Relaxed point defects in CdZnS2 (P-4m2)

Each is one defect in a periodic cell, named by the atoms that it adds and removes. Nearby atoms may have rearranged, and its site needn't be the most stable one. Unless it was free, the lattice is the bulk crystal's, which may come from another functional.

One interstitial Ag atom (AgCd12S24Zn12), relaxed in r2SCAN with the lattice free:
49
Lattice="7.9604 0 5.726 15.9207 0 0 0 11.9646 0" pbc="T T T"
Cd 4.019 4.086 0.024
Cd 15.888 4.086 0.024
Cd 4.019 11.924 0.024
Cd 15.888 11.924 0.024
S 7.949 6.028 1.536
S 11.958 6.028 1.536
S 7.949 9.982 1.536
S 11.958 9.982 1.536
S 7.985 2.023 1.564
S 11.922 2.023 1.564
S 3.982 6.039 1.605
S 15.925 6.039 1.605
S 3.982 9.971 1.605
S 15.925 9.971 1.605
S 4.079 2.023 1.658
S 15.828 2.023 1.658
Zn 9.954 2.023 2.838
Zn 9.954 6.098 2.778
Zn 9.954 9.911 2.778
Zn 6.078 2.023 2.93
Zn 13.829 2.023 2.93
Zn 17.914 2.023 2.906
Zn 5.993 6.02 2.854
Zn 13.914 6.02 2.854
Zn 17.914 6.017 2.877
Zn 5.993 9.989 2.854
Zn 13.914 9.989 2.854
Zn 17.914 9.993 2.877
S 17.914 0.022 4.149
S 17.914 4.023 4.149
S 9.954 4.128 4.076
S 6.009 8.005 4.128
S 9.954 8.005 4.134
S 13.898 8.005 4.128
S 9.954 11.881 4.076
S 5.984 0.006 4.152
S 13.923 0.006 4.152
S 5.984 4.039 4.152
S 13.923 4.039 4.152
S 17.914 8.005 4.15
Cd 15.923 0.027 5.72
Cd 19.905 0.027 5.72
Ag 9.954 2.023 5.707
Cd 15.923 4.018 5.72
Cd 19.905 4.018 5.72
Cd 7.975 8.005 5.724
Cd 11.932 8.005 5.724
Cd 15.893 8.005 5.679
Cd 19.935 8.005 5.679

One Zn vacancy (Cd16S32Zn15), relaxed in r2SCAN:
63
Lattice="0 0 -11.4107 -7.9105 7.9105 -5.7054 15.8209 0 11.4107" pbc="T T T"
Zn -5.933 5.965 -14.166
S -5.933 7.906 -13.006
Cd -3.941 3.988 -11.449
Cd 0.006 7.864 -11.354
S 0.925 1.978 -10.001
S -3.938 5.915 -9.852
S 0 5.891 -9.81
Zn -1.995 5.945 -8.567
Zn 1.978 5.901 -8.461
S -5.933 7.854 -7.431
S 1.978 3.959 -7.301
S -1.973 3.97 -7.245
Cd 0.106 0.003 -5.724
Cd 3.849 0.003 -5.724
Cd 0.106 3.952 -5.724
Cd 3.849 3.952 -5.724
Cd -0.014 7.877 -5.743
Cd 3.97 7.877 -5.743
Cd -3.961 4.001 -5.649
Cd 7.916 4.001 -5.649
S -0.02 1.978 -4.151
S 3.975 1.978 -4.151
S 7.898 1.978 -4.126
S -3.955 5.975 -4.104
S -0.017 5.951 -4.146
S 3.972 5.951 -4.146
S 7.91 5.975 -4.104
Zn 1.978 1.978 -2.918
Zn 9.888 1.978 -2.867
Zn -1.96 5.92 -2.862
Zn 5.915 5.92 -2.862
Zn 1.978 6.004 -2.914
Zn -1.959 1.978 -2.848
Zn 5.914 1.978 -2.848
S 1.978 4.011 -1.725
S 9.888 0.032 -1.577
S 9.888 3.923 -1.577
S 5.878 0.01 -1.542
S -1.923 3.945 -1.542
S 5.878 3.945 -1.542
S -1.982 7.895 -1.54
S 5.937 7.895 -1.54
Cd 0.123 0.015 -0.029
Cd 3.832 0.015 -0.029
Cd 0.123 3.94 -0.029
Cd 3.832 3.94 -0.029
Cd 7.896 3.988 -0.038
Cd 3.95 7.864 0.057
S 3.03 1.978 1.409
S 7.939 1.978 1.54
S 11.837 1.978 1.54
S 3.955 5.891 1.601
S 7.894 5.915 1.559
Zn 5.951 5.945 2.843
Zn 9.888 5.862 2.791
Zn 9.888 1.978 2.868
Zn 6.391 1.978 3.204
Zn 13.385 1.978 3.204
S 9.888 0.015 4.155
S 9.888 3.94 4.155
S 5.928 3.97 4.166
S 11.878 1.978 7.285
S 13.898 0.01 9.869
